Relaxed point defects in HoWO4Br (P-1)

Each is one defect in a periodic cell, named by the atoms that it adds and removes. Nearby atoms may have rearranged, and its site needn't be the most stable one. Unless it was free, the lattice is the bulk crystal's, which may come from another functional.

One O vacancy (Br8Ho8O31W8, charge +2), loosely relaxed in r2SCAN:
55
Lattice="-6.347 -7.1408 -0.0525 -7.5229 7.2316 0.0925 3.3944 2.7327 -9.912" pbc="T T T"
Br -1.925 4.864 -9.873
O -4.097 -2.612 -9.479
O -4.808 4.849 -9.092
W -9.247 1.105 -8.555
W -2.346 1.067 -8.619
O -3.608 2.306 -8.124
O -10.459 2.376 -8.08
O -0.772 1.537 -7.978
O -7.635 1.557 -7.97
O -2.766 -0.524 -7.937
O -3.427 6.736 -7.731
Ho -3.15 -2.664 -7.462
Ho 1.339 1.269 -7.36
Ho -3.652 4.496 -7.262
Ho -5.598 1.316 -7.223
O -5.181 -3.66 -6.949
O -5.832 -0.875 -6.867
O -6.487 6.335 -6.866
O -5.773 3.548 -6.829
O -8.571 4.372 -6.821
O -1.574 4.356 -6.584
W -6.965 4.768 -6.188
W -6.27 -2.431 -6.146
O -3.716 -1.997 -5.42
O -4.259 5.231 -5.294
Br -3.572 1.696 -5.175
Br -10.555 1.63 -5.123
Br -0.305 1.226 -4.946
Br -7.017 1.248 -4.689
O -6.25 -2.4 -4.357
O -7.033 4.846 -4.415
W -3.582 -1.897 -3.64
W -4.255 5.342 -3.526
O -1.916 -1.467 -3.289
Ho -4.782 -5.505 -3.093
O -8.932 -1.49 -3.089
O -5.467 6.585 -2.958
O -3.938 -3.477 -2.913
O -4.729 -0.681 -2.915
O -4.805 3.793 -2.851
Ho -4.937 1.54 -2.751
Ho -6.843 -1.74 -2.291
Ho -7.433 5.469 -2.257
O -6.637 -4.043 -2.079
O -2.849 1.543 -1.925
O -7.722 3.253 -1.884
O -0.06 0.453 -1.809
O -7.015 0.458 -1.687
W -1.213 1.746 -1.272
Br -10.218 1.038 -1.074
W -7.885 1.828 -0.885
O -5.57 -1.783 -0.461
O -6.233 5.362 -0.357
Br -2.019 -1.906 -0.215
Br -8.769 -2.374 -0.085

One O vacancy (Br8Ho8O31W8, charge +1, atomic moments summing to 0.9 μB), loosely relaxed in r2SCAN:
55
Lattice="-6.347 -7.1408 -0.0525 -7.5229 7.2316 0.0925 3.3944 2.7327 -9.912" pbc="T T T"
Br -1.895 4.916 -9.803
O -4.131 -2.61 -9.486
O -4.85 4.72 -9.018
W -9.254 1.104 -8.555
W -2.324 1.053 -8.615
O -3.577 2.28 -8.092
O -10.472 2.376 -8.083
O -0.745 1.525 -7.981
O -7.643 1.55 -7.969
O -2.741 -0.544 -7.943
O -3.443 6.743 -7.722
Ho -3.165 -2.671 -7.481
Ho 1.353 1.253 -7.34
Ho -3.661 4.486 -7.264
Ho -5.596 1.313 -7.225
O -5.182 -3.67 -6.942
O -5.839 -0.886 -6.906
O -6.501 6.325 -6.867
O -5.777 3.522 -6.78
O -8.585 4.352 -6.835
O -1.572 4.345 -6.567
W -6.979 4.753 -6.198
W -6.268 -2.429 -6.147
O -3.721 -1.984 -5.447
O -4.271 5.251 -5.3
Br -10.57 1.632 -5.111
Br -3.6 1.651 -5.15
Br -0.295 1.241 -4.937
Br -7.054 1.212 -4.75
O -6.252 -2.346 -4.362
O -7.056 4.85 -4.433
W -3.594 -1.883 -3.661
W -4.25 5.364 -3.53
O -1.925 -1.488 -3.284
O -8.927 -1.458 -3.105
Ho -4.774 -5.514 -3.026
O -5.491 6.574 -2.955
O -3.984 -3.454 -2.942
O -4.71 -0.655 -2.926
O -4.77 3.808 -2.863
Ho -5.05 1.562 -2.712
Ho -6.843 -1.638 -2.283
Ho -7.44 5.401 -2.259
O -6.66 -4.031 -2.074
O -7.563 3.222 -2.022
O -2.889 1.563 -1.921
O -0.114 0.441 -1.806
O -6.9 0.485 -1.74
W -1.246 1.757 -1.286
Br -10.218 1.169 -1.113
W -7.783 1.892 -0.822
O -5.552 -1.794 -0.456
O -6.231 5.368 -0.353
Br -1.983 -2.057 -0.186
Br -8.758 -2.328 -0.088

One Br vacancy (Br7Ho8O32W8, charge +1), loosely relaxed in r2SCAN:
55
Lattice="-6.347 -7.1408 -0.0525 -7.5229 7.2316 0.0925 3.3944 2.7327 -9.912" pbc="T T T"
Br -8.562 4.783 -9.712
Br -1.525 4.63 -9.56
O -4.332 -2.611 -9.529
O -4.88 4.521 -9.433
W -9.352 1.131 -8.621
W -2.341 1.111 -8.551
O -10.546 2.393 -8.081
O -2.949 -0.438 -7.945
O -0.75 1.435 -7.871
O -7.774 1.489 -7.899
O -3.583 2.282 -7.857
O -3.598 6.738 -7.901
Ho -3.111 -2.636 -7.62
Ho -5.686 1.334 -7.464
Ho -3.702 4.555 -7.523
Ho 1.365 1.28 -7.231
O -5.197 -3.611 -6.977
O -5.938 -0.84 -6.996
O -5.819 3.549 -6.964
O -6.527 6.336 -6.819
O -8.621 4.387 -6.558
O -1.675 4.368 -6.505
W -6.331 -2.393 -6.226
W -6.944 4.747 -6.154
O -3.647 -1.915 -5.521
O -4.258 5.118 -5.434
Br -10.41 1.462 -5.142
Br -6.381 1.364 -4.759
Br -0.13 1.381 -4.748
O -6.175 -2.263 -4.45
O -6.841 4.78 -4.374
W -3.572 -1.927 -3.736
W -4.125 5.222 -3.659
O -8.792 -1.516 -3.354
O -1.89 -1.603 -3.329
O -4.019 -3.507 -3.054
O -4.468 3.615 -2.977
O -4.622 -0.665 -2.934
O -5.281 6.411 -2.895
Ho -11.867 1.535 -2.648
Ho -6.778 -1.717 -2.359
Ho -4.895 1.515 -2.363
Ho -7.399 5.439 -2.285
O -2.751 1.377 -2.069
O -6.889 -3.908 -1.995
O -9.751 1.406 -1.997
O -7.458 3.224 -1.919
O 0.016 0.422 -1.835
O -6.938 0.482 -1.797
W -8.167 1.723 -1.281
W -1.176 1.697 -1.313
O -5.648 -1.651 -0.402
O -6.181 5.413 -0.401
Br -8.941 -1.883 -0.266
Br -1.943 -2.016 -0.171

One Ho vacancy (Br8Ho7O32W8, charge -3), loosely relaxed in r2SCAN:
55
Lattice="-6.347 -7.1408 -0.0525 -7.5229 7.2316 0.0925 3.3944 2.7327 -9.912" pbc="T T T"
Br -1.54 4.664 -9.661
O -4.331 -2.536 -9.531
Br -8.602 4.683 -9.543
O -4.882 4.594 -9.363
W -2.361 1.058 -8.609
W -9.265 1.134 -8.536
O -10.536 2.348 -8.067
O -3.548 2.334 -8.067
O -3.055 -0.432 -7.929
O -0.765 1.356 -7.935
O -3.481 6.686 -7.927
O -7.673 1.449 -7.819
Ho -3.088 -2.664 -7.661
Ho -3.699 4.521 -7.517
O -5.16 -3.625 -7.152
Ho -5.564 1.249 -7.231
Ho 1.373 1.269 -7.195
O -5.956 -0.944 -6.942
O -5.799 3.488 -6.917
O -6.614 6.305 -6.8
O -1.663 4.329 -6.565
O -8.629 4.291 -6.46
W -6.312 -2.531 -6.211
W -6.949 4.694 -6.132
O -3.666 -2.063 -5.556
O -4.292 5.12 -5.467
Br -10.478 1.22 -5.222
Br -3.554 1.326 -5.179
Br -0.124 1.846 -4.896
Br -6.981 1.375 -4.712
O -6.233 -2.212 -4.46
O -6.863 4.782 -4.364
W -3.508 -1.832 -3.765
W -4.104 5.269 -3.674
O -1.804 -1.472 -3.387
O -8.771 -1.45 -3.312
O -3.877 -3.324 -3.01
O -4.411 3.648 -3.011
O -4.691 -0.65 -2.94
O -5.288 6.293 -2.85
Ho -4.934 1.534 -2.601
Ho -6.744 -1.685 -2.38
Ho -7.33 5.523 -2.256
O -6.96 -3.831 -2.041
O -9.583 1.495 -1.951
O -2.826 1.462 -2.005
O -7.325 3.304 -1.907
O -0.211 0.368 -1.792
O -6.886 0.49 -1.756
W -1.204 1.762 -1.33
W -8.066 1.801 -1.229
O -5.589 -1.769 -0.448
O -6.13 5.452 -0.316
Br -1.936 -2.113 -0.143
Br -8.905 -1.905 -0.135

One Ho vacancy (Br8Ho7O32W8, charge -2, atomic moments summing to 0.8 μB), loosely relaxed in r2SCAN:
55
Lattice="-6.347 -7.1408 -0.0525 -7.5229 7.2316 0.0925 3.3944 2.7327 -9.912" pbc="T T T"
Br -1.577 4.738 -9.664
O -4.302 -2.556 -9.484
Br -8.516 4.091 -9.453
O -4.87 4.656 -9.377
W -2.349 1.109 -8.627
W -9.222 1.264 -8.596
O -3.555 2.363 -8.053
O -2.847 -0.476 -7.994
O -10.597 2.326 -7.969
O -0.774 1.49 -7.938
O -3.472 6.859 -7.866
O -7.625 1.447 -7.844
Ho -3.101 -2.693 -7.615
Ho -3.676 4.639 -7.545
Ho 1.338 1.23 -7.375
Ho -5.538 1.343 -7.236
O -5.247 -3.672 -7.055
O -5.885 -0.837 -6.959
O -5.761 3.55 -6.887
O -6.609 6.293 -6.917
O -1.636 4.384 -6.606
O -8.671 4.313 -6.391
W -6.299 -2.415 -6.253
W -6.97 4.722 -6.166
O -3.753 -2.042 -5.567
O -4.182 5.275 -5.466
Br -3.445 1.321 -5.161
Br -10.955 1.491 -4.97
Br 0.019 1.27 -4.783
Br -7.022 1.395 -4.752
O -6.286 -2.35 -4.48
O -6.793 4.85 -4.414
W -3.539 -1.808 -3.776
W -4.065 5.253 -3.667
O -1.82 -1.497 -3.421
O -8.746 -1.468 -3.255
O -4.407 3.607 -3.091
O -3.955 -3.275 -2.994
O -4.739 -0.623 -3.001
O -5.239 6.283 -2.835
Ho -4.984 1.552 -2.59
Ho -6.718 -1.731 -2.372
Ho -7.321 5.522 -2.303
O -6.952 -3.896 -2.024
O -9.585 1.563 -1.965
O -7.265 3.282 -1.975
O -2.884 1.441 -1.95
O -6.92 0.472 -1.76
O -0.263 0.336 -1.737
W -1.255 1.731 -1.293
W -8.057 1.825 -1.246
O -5.529 -1.718 -0.462
O -6.168 5.384 -0.361
Br -1.994 -2.143 -0.224
Br -8.795 -1.982 -0.099

One interstitial O atom (Br8Ho8O33W8, charge -2), loosely relaxed in r2SCAN:
57
Lattice="-6.347 -7.1408 -0.0525 -7.5229 7.2316 0.0925 3.3944 2.7327 -9.912" pbc="T T T"
Br -8.432 4.932 -9.745
Br -1.687 4.857 -9.719
O -5.026 4.607 -9.488
O -4.16 -2.601 -9.393
W -9.278 1.172 -8.626
W -2.396 1.161 -8.558
O -10.496 2.415 -8.094
O -3.123 -0.362 -8.042
O -7.657 1.351 -7.956
O -3.56 2.448 -7.986
O -0.782 1.353 -7.851
O -3.621 6.813 -7.946
Ho -2.72 -2.564 -7.474
Ho -4.015 4.672 -7.456
Ho 1.382 1.172 -7.289
Ho -5.603 1.458 -7.155
O -5.325 -3.692 -6.967
O -6.084 6.16 -7.038
O -5.947 -0.833 -6.896
O -5.807 3.576 -6.828
O -8.421 3.604 -6.74
O -1.74 4.428 -6.598
O -1.115 -1.224 -6.508
W -6.394 -2.42 -6.24
W -7.231 4.896 -6.213
O -3.678 -2.069 -5.513
O -4.057 5.211 -5.295
Br -10.472 1.522 -5.152
Br -3.491 1.359 -5.064
Br 0.003 1.239 -4.691
Br -6.95 1.278 -4.609
O -6.263 -2.356 -4.432
O -6.935 4.88 -4.429
W -3.602 -1.914 -3.744
W -4.132 5.256 -3.55
O -1.934 -1.516 -3.355
O -8.823 -1.511 -3.122
O -3.953 -3.494 -3.02
O -4.724 -0.729 -2.912
O -4.605 3.664 -2.913
O -5.318 6.476 -2.875
Ho -4.897 1.489 -2.557
Ho -11.866 1.559 -2.641
Ho -7.42 5.509 -2.351
Ho -6.778 -1.703 -2.309
O -9.734 1.372 -2.054
O -6.917 -3.893 -1.914
O -7.602 3.324 -1.936
O 0.033 0.477 -1.772
O -2.789 1.391 -1.842
O -6.922 0.51 -1.74
W -8.176 1.759 -1.31
W -1.172 1.713 -1.181
O -5.589 -1.613 -0.41
O -6.221 5.485 -0.43
Br -2.039 -1.777 -0.259
Br -8.865 -1.809 -0.12

One interstitial O atom (Br8Ho8O33W8, charge -3, atomic moments summing to 0.9 μB), loosely relaxed in r2SCAN:
57
Lattice="-6.347 -7.1408 -0.0525 -7.5229 7.2316 0.0925 3.3944 2.7327 -9.912" pbc="T T T"
Br -8.411 4.885 -9.748
Br -1.68 4.855 -9.707
O -5.003 4.654 -9.502
O -4.163 -2.567 -9.355
W -9.271 1.217 -8.631
W -2.401 1.199 -8.51
O -10.493 2.44 -8.059
O -3.191 -0.291 -7.982
O -7.635 1.386 -7.98
O -3.556 2.503 -7.966
O -3.577 6.846 -7.943
O -0.781 1.357 -7.817
Ho -2.669 -2.522 -7.487
Ho -4.044 4.729 -7.447
Ho 1.384 1.114 -7.27
Ho -5.567 1.412 -7.196
O -5.441 -3.758 -6.974
O -5.905 -0.847 -6.969
O -5.971 6.117 -7.006
O -5.834 3.552 -6.89
O -1.004 -1.2 -6.705
O -8.443 3.576 -6.644
O -1.758 4.511 -6.561
W -6.387 -2.405 -6.255
W -7.208 4.839 -6.237
O -3.615 -2.249 -5.599
Br -10.459 1.357 -5.152
O -4.111 5.094 -5.25
Br -3.498 1.313 -5.066
Br -0.004 1.2 -4.686
Br -6.896 1.309 -4.65
O -6.224 -2.295 -4.454
O -6.975 4.887 -4.454
W -3.666 -1.956 -3.801
W -4.095 5.226 -3.506
O -1.959 -1.517 -3.357
O -8.769 -1.485 -3.171
O -4.193 -3.549 -3.045
O -4.504 3.626 -2.851
O -5.311 6.424 -2.855
O -4.716 -0.741 -2.782
Ho -11.852 1.581 -2.658
Ho -4.87 1.42 -2.544
Ho -7.516 5.567 -2.398
Ho -6.717 -1.681 -2.313
O -9.716 1.424 -2.071
O -7.602 3.368 -1.962
O -7.021 -3.847 -1.889
O -6.914 0.546 -1.766
O 0.034 0.526 -1.754
O -2.785 1.359 -1.797
W -8.158 1.805 -1.328
W -1.183 1.738 -1.146
O -5.62 -1.619 -0.355
O -6.263 5.523 -0.432
Br -2.039 -1.786 -0.214
Br -8.898 -1.697 -0.162

One interstitial Br atom (Br9Ho8O32W8, charge +1), loosely relaxed in r2SCAN:
57
Lattice="-6.347 -7.1408 -0.0525 -7.5229 7.2316 0.0925 3.3944 2.7327 -9.912" pbc="T T T"
Br -8.501 4.771 -9.619
O -4.281 -2.582 -9.507
Br -1.564 4.8 -9.54
O -4.87 4.577 -9.406
W -9.39 1.117 -8.681
W -2.329 1.092 -8.55
O -10.565 2.415 -8.189
O -7.816 1.487 -7.994
O -0.697 1.455 -7.954
O -3.576 2.312 -7.997
O -2.925 -0.445 -7.899
O -3.723 6.781 -7.895
Ho -3.124 -2.632 -7.571
Ho 1.416 1.239 -7.451
Ho -5.744 1.335 -7.487
Ho -3.704 4.557 -7.486
O -5.231 -3.644 -7.004
O -5.923 -0.836 -6.982
O -5.842 3.557 -6.999
O -6.547 6.315 -6.892
O -8.648 4.396 -6.531
O -1.664 4.394 -6.518
W -6.319 -2.397 -6.227
W -6.958 4.746 -6.176
O -3.723 -1.975 -5.498
O -4.272 5.113 -5.4
Br -10.38 1.475 -5.133
Br -4.405 1.504 -5.056
Br -1.938 1.379 -4.961
Br -7.276 1.475 -4.863
Br 0.57 1.241 -4.808
O -6.195 -2.33 -4.441
O -6.822 4.849 -4.395
W -3.629 -1.951 -3.711
W -4.133 5.238 -3.621
O -1.934 -1.645 -3.34
O -8.791 -1.524 -3.341
O -4.055 -3.52 -2.991
O -4.695 -0.705 -2.897
O -4.524 3.675 -2.871
O -5.254 6.455 -2.854
Ho -11.765 1.537 -2.429
Ho -6.799 -1.752 -2.347
Ho -4.973 1.54 -2.344
Ho -7.41 5.437 -2.334
O -6.987 -3.946 -2.043
O -9.673 1.409 -1.961
O -0.019 0.434 -1.854
O -2.866 1.31 -1.888
O -7.358 3.205 -1.922
O -6.902 0.451 -1.723
W -1.237 1.676 -1.293
W -8.099 1.735 -1.241
O -6.223 5.38 -0.458
O -5.66 -1.756 -0.394
Br -1.977 -2.089 -0.294
Br -8.974 -1.886 -0.288

One interstitial Br atom (Br9Ho8O32W8, charge -1), relaxed in r2SCAN:
57
Lattice="-6.347 -7.1408 -0.0525 -7.5229 7.2316 0.0925 3.3944 2.7327 -9.912" pbc="T T T"
Br -8.588 4.703 -9.756
Br -1.616 4.639 -9.695
O -4.265 -2.678 -9.533
O -4.957 4.589 -9.438
W -9.274 1.136 -8.691
W -2.364 1.065 -8.596
O -3.56 2.325 -8.053
O -2.947 -0.486 -7.954
O -7.684 1.481 -7.996
O -10.493 2.32 -8.033
O -3.434 6.707 -8
O -0.777 1.406 -7.896
Ho -3.069 -2.702 -7.591
Ho -3.714 4.563 -7.534
Ho 1.306 1.221 -7.239
Ho -5.6 1.293 -7.24
O -5.149 -3.61 -7.15
O -5.804 -0.911 -6.984
O -6.113 6.132 -7.035
O -5.726 3.486 -6.905
O -8.47 4.153 -6.704
O -1.568 4.456 -6.568
W -6.229 -2.443 -6.178
W -6.874 4.727 -6.169
O -3.698 -2.157 -5.464
O -4.043 5.085 -5.402
Br -0.807 -0.527 -5.301
Br -10.569 1.404 -5.137
Br -3.612 1.448 -5.123
Br -7.039 1.277 -4.73
Br -0.038 2.337 -4.743
O -6.146 -1.956 -4.409
O -6.549 4.538 -4.387
W -3.783 -1.983 -3.665
W -4.18 5.23 -3.64
O -8.904 -1.431 -3.196
O -2.114 -1.851 -3.133
O -5.379 6.462 -2.974
O -4.279 -3.498 -2.896
O -4.705 -0.656 -2.801
O -4.471 3.675 -2.842
Ho -11.921 1.533 -2.637
Ho -5.005 1.535 -2.62
Ho -7.456 5.466 -2.458
Ho -6.855 -1.671 -2.318
O -7.104 -3.857 -1.964
O -0.084 0.482 -2.041
O -2.879 1.356 -1.974
O -9.798 1.484 -2.004
O -7.511 3.289 -1.931
O -7.017 0.511 -1.771
W -1.275 1.693 -1.328
W -8.21 1.787 -1.28
O -6.251 5.515 -0.501
O -5.616 -1.769 -0.44
Br -8.9 -1.913 -0.133
Br -1.96 -1.94 -0.13

One interstitial Br atom (Br9Ho8O32W8, charge -2, atomic moments summing to 0.9 μB), loosely relaxed in r2SCAN:
57
Lattice="-6.347 -7.1408 -0.0525 -7.5229 7.2316 0.0925 3.3944 2.7327 -9.912" pbc="T T T"
Br -8.592 4.706 -9.777
Br -1.643 4.609 -9.696
O -4.255 -2.703 -9.531
O -4.989 4.611 -9.476
W -9.27 1.144 -8.726
W -2.376 1.049 -8.583
O -10.517 2.294 -8.061
O -2.955 -0.512 -7.958
O -7.688 1.509 -8.025
O -3.538 2.323 -8.01
O -3.39 6.708 -8.04
O -0.773 1.351 -7.895
Ho -3.049 -2.735 -7.57
Ho -3.834 4.594 -7.512
Ho 1.32 1.128 -7.259
Ho -5.614 1.371 -7.218
O -5.162 -3.61 -7.147
O -5.835 -0.885 -6.981
O -5.955 6.124 -7.015
O -5.688 3.48 -6.894
O -8.501 4.092 -6.712
O -1.571 4.456 -6.576
W -6.235 -2.432 -6.198
W -6.934 4.763 -6.144
O -3.681 -2.152 -5.477
O -3.94 5.072 -5.373
Br -0.78 -0.53 -5.304
Br -10.581 1.447 -5.156
Br -3.618 1.318 -5.084
Br -7.06 1.317 -4.711
Br -0.064 2.338 -4.733
O -6.106 -1.949 -4.412
O -6.373 4.631 -4.319
W -3.81 -1.955 -3.68
W -4.228 5.187 -3.633
O -8.945 -1.464 -3.162
O -2.141 -1.791 -3.148
O -4.256 -3.489 -2.919
O -5.333 6.503 -2.933
O -4.742 -0.666 -2.754
O -4.433 3.633 -2.789
Ho -11.929 1.541 -2.661
Ho -5.012 1.525 -2.598
Ho -7.437 5.477 -2.524
Ho -6.89 -1.664 -2.33
O -0.087 0.488 -2.058
O -2.876 1.338 -1.96
O -9.81 1.51 -2.038
O -7.524 3.309 -1.958
O -7.112 -3.85 -1.949
O -7.038 0.517 -1.779
W -1.272 1.69 -1.325
W -8.224 1.807 -1.311
O -6.261 5.519 -0.537
O -5.651 -1.761 -0.43
Br -1.979 -1.963 -0.15
Br -8.891 -1.899 -0.108

One interstitial Ho atom (Br8Ho9O32W8, charge +3), loosely relaxed in r2SCAN:
57
Lattice="-6.347 -7.1408 -0.0525 -7.5229 7.2316 0.0925 3.3944 2.7327 -9.912" pbc="T T T"
Br -1.494 4.531 -9.596
Br -8.479 4.659 -9.57
O -4.317 -2.565 -9.549
O -4.823 4.501 -9.443
W -2.368 1.027 -8.673
W -9.298 1.023 -8.592
O -10.519 2.285 -8.089
O -3.549 2.271 -8.124
O -7.715 1.363 -7.897
O -3.646 6.666 -7.882
O -2.837 -0.524 -7.831
Ho -3.127 -2.803 -7.746
O -0.866 1.227 -7.702
Ho -3.651 4.488 -7.532
Ho 1.397 1.236 -7.307
Ho -5.635 1.338 -7.317
O -5.792 3.586 -7.082
O -5.199 -3.651 -7.038
O -5.94 -0.852 -6.927
O -6.805 6.378 -6.545
O -1.669 4.359 -6.41
O -8.59 4.544 -6.346
W -6.309 -2.429 -6.231
W -6.814 4.645 -5.988
Ho -1.587 -0.453 -5.874
O -3.525 -1.856 -5.637
O -4.53 5.084 -5.453
Br -3.536 1.469 -5.199
Br -10.531 1.35 -5.142
Br -6.965 1.817 -4.792
Br -0.046 1.581 -4.691
O -5.969 -2.314 -4.458
O -6.867 4.883 -4.218
W -3.635 -1.879 -3.813
W -4.211 5.284 -3.666
O -1.922 -1.302 -3.633
O -8.846 -1.525 -3.431
O -3.812 -3.467 -3.087
O -4.691 -0.681 -2.951
O -4.545 3.729 -2.906
O -5.3 6.465 -2.798
Ho -11.815 1.555 -2.512
Ho -4.923 1.568 -2.525
Ho -6.813 -1.711 -2.394
Ho -7.453 5.469 -2.165
O -2.773 1.455 -2.075
O -6.784 -3.916 -2.047
O -9.743 1.388 -1.95
O -6.921 0.485 -1.874
O -7.511 3.263 -1.89
O -0.009 0.455 -1.821
W -8.139 1.718 -1.285
W -1.193 1.749 -1.342
O -5.507 -1.799 -0.491
O -6.18 5.334 -0.375
Br -8.726 -2.094 -0.157
Br -2.074 -1.939 -0.239

One interstitial Ho atom (Br8Ho9O32W8, charge +2, atomic moments summing to 0.9 μB), loosely relaxed in r2SCAN:
57
Lattice="-6.347 -7.1408 -0.0525 -7.5229 7.2316 0.0925 3.3944 2.7327 -9.912" pbc="T T T"
Br -1.506 4.474 -9.607
Br -8.467 4.641 -9.614
O -4.282 -2.57 -9.512
O -4.806 4.517 -9.477
W -2.34 1.026 -8.658
W -9.302 1.001 -8.593
O -3.56 2.242 -8.126
O -10.528 2.255 -8.094
O -7.727 1.353 -7.891
O -3.634 6.635 -7.885
O -2.794 -0.533 -7.848
Ho -3.045 -2.828 -7.678
O -0.846 1.273 -7.7
Ho -3.678 4.46 -7.531
Ho 1.394 1.172 -7.274
Ho -5.637 1.36 -7.346
O -5.775 3.574 -7.177
O -5.177 -3.65 -7.008
O -5.953 -0.844 -6.921
O -6.849 6.412 -6.595
O -1.66 4.349 -6.438
O -8.651 4.588 -6.39
W -6.301 -2.431 -6.227
W -6.781 4.596 -5.975
Ho -1.467 -0.512 -5.881
O -3.561 -1.839 -5.61
O -4.51 5.022 -5.434
Br -3.535 1.44 -5.194
Br -10.495 1.288 -5.145
Br -6.895 1.921 -4.799
Br -0.058 1.633 -4.672
O -6.019 -2.292 -4.446
O -6.934 5.014 -4.218
W -3.641 -1.869 -3.797
W -4.223 5.282 -3.656
O -1.947 -1.306 -3.568
O -8.851 -1.54 -3.437
O -3.833 -3.473 -3.099
O -4.713 -0.677 -2.933
O -4.564 3.734 -2.881
O -5.29 6.479 -2.78
Ho -11.825 1.56 -2.53
Ho -4.91 1.565 -2.529
Ho -6.83 -1.712 -2.383
Ho -7.458 5.486 -2.176
O -6.786 -3.903 -2.007
O -9.741 1.408 -1.982
O -2.773 1.476 -2.036
O -6.924 0.495 -1.913
O -7.508 3.277 -1.913
O -0.018 0.459 -1.808
W -8.136 1.731 -1.315
W -1.186 1.756 -1.304
O -5.524 -1.81 -0.484
O -6.177 5.311 -0.375
Br -8.812 -2.044 -0.207
Br -2.076 -1.961 -0.233

One interstitial W atom (Br8Ho8O32W9, charge +6), loosely relaxed in r2SCAN:
57
Lattice="-6.347 -7.1408 -0.0525 -7.5229 7.2316 0.0925 3.3944 2.7327 -9.912" pbc="T T T"
O -4.445 -2.648 -9.761
Br -1.435 4.573 -9.549
Br -8.472 4.68 -9.417
O -4.88 4.651 -9.358
W -2.326 1.125 -8.605
W -9.188 1.228 -8.577
O -10.547 2.405 -8.153
O -0.741 1.608 -8.054
O -3.568 2.327 -8.084
Ho -3.305 -2.671 -8.006
O -7.696 1.704 -7.788
O -3.382 6.834 -7.847
Ho 1.395 1.324 -7.624
Ho -3.536 4.637 -7.627
O -2.633 -0.418 -7.548
Ho -5.666 1.347 -7.296
O -5.306 -3.595 -7.172
O -5.939 -0.865 -7.03
O -6.125 6.449 -6.956
O -5.897 3.571 -6.903
W -6.321 -2.407 -6.286
O -1.677 4.36 -6.347
O -8.435 5.268 -6.201
W -6.468 4.989 -6.02
O -3.658 -1.836 -5.732
W -2.102 -0.755 -5.613
O -4.435 5.154 -5.503
Br -3.527 1.332 -5.197
Br -0.313 0.846 -4.968
Br -10.937 2.176 -5.009
Br -6.866 1.128 -4.635
O -5.831 -2.499 -4.47
O -6.684 4.882 -4.244
O -2.224 -1.445 -3.855
W -4.043 -2.164 -3.717
W -4.156 5.227 -3.665
O -8.805 -1.586 -3.452
O -4.516 3.669 -2.93
O -4.747 -0.821 -2.836
O -5.148 6.475 -2.818
O -4.039 -3.432 -2.542
Ho -5.082 1.568 -2.419
Ho -11.768 1.502 -2.306
O -6.97 -4.046 -2.239
Ho -6.988 -1.8 -2.213
O -2.885 1.234 -2.247
Ho -7.205 5.326 -2.108
O 0.002 0.361 -1.951
O -9.679 1.489 -1.931
O -7.154 3.084 -1.889
O -6.98 0.35 -1.569
W -1.303 1.582 -1.552
W -8.093 1.722 -1.185
Br -1.941 -2.038 -0.473
O -5.64 -1.955 -0.398
O -5.974 5.459 -0.349
Br -8.839 -2.197 -0.083

One interstitial W atom (Br8Ho8O32W9, charge +5, atomic moments summing to 1 μB), loosely relaxed in r2SCAN:
57
Lattice="-6.347 -7.1408 -0.0525 -7.5229 7.2316 0.0925 3.3944 2.7327 -9.912" pbc="T T T"
O -4.424 -2.615 -9.729
Br -1.481 4.56 -9.586
Br -8.464 4.64 -9.429
O -4.885 4.627 -9.367
W -2.305 1.138 -8.604
W -9.189 1.223 -8.589
O -0.699 1.607 -8.095
O -3.557 2.328 -8.06
O -10.532 2.396 -8.106
Ho -3.281 -2.666 -7.968
O -3.36 6.82 -7.862
O -7.682 1.682 -7.819
O -2.652 -0.406 -7.606
Ho -3.566 4.627 -7.613
Ho 1.397 1.325 -7.542
Ho -5.643 1.345 -7.296
O -5.295 -3.589 -7.177
O -5.949 -0.852 -7.01
O -6.055 6.407 -6.972
O -5.864 3.569 -6.899
O -1.666 4.36 -6.382
W -6.314 -2.408 -6.28
O -8.409 5.211 -6.199
W -6.486 4.979 -6.025
O -3.693 -1.844 -5.731
W -2.11 -0.793 -5.622
O -4.403 5.134 -5.489
Br -3.502 1.325 -5.157
Br -0.222 0.866 -5.049
Br -10.852 2.306 -4.962
Br -6.896 1.208 -4.67
O -5.863 -2.517 -4.465
O -6.622 4.88 -4.234
O -2.246 -1.511 -3.809
W -4.029 -2.191 -3.707
W -4.172 5.209 -3.654
O -8.817 -1.601 -3.451
O -4.795 -0.83 -2.867
O -4.516 3.648 -2.91
O -5.15 6.486 -2.818
O -4.07 -3.431 -2.493
Ho -5.077 1.527 -2.467
Ho -11.79 1.51 -2.331
O -7.002 -4.04 -2.237
Ho -6.974 -1.797 -2.238
O -2.892 1.216 -2.199
Ho -7.246 5.354 -2.132
O -0.005 0.377 -1.932
O -9.7 1.497 -1.928
O -7.215 3.119 -1.896
O -6.995 0.365 -1.626
W -1.311 1.592 -1.522
W -8.106 1.728 -1.199
O -5.674 -1.953 -0.399
Br -1.917 -2.033 -0.408
O -6.01 5.473 -0.37
Br -8.889 -2.119 -0.118
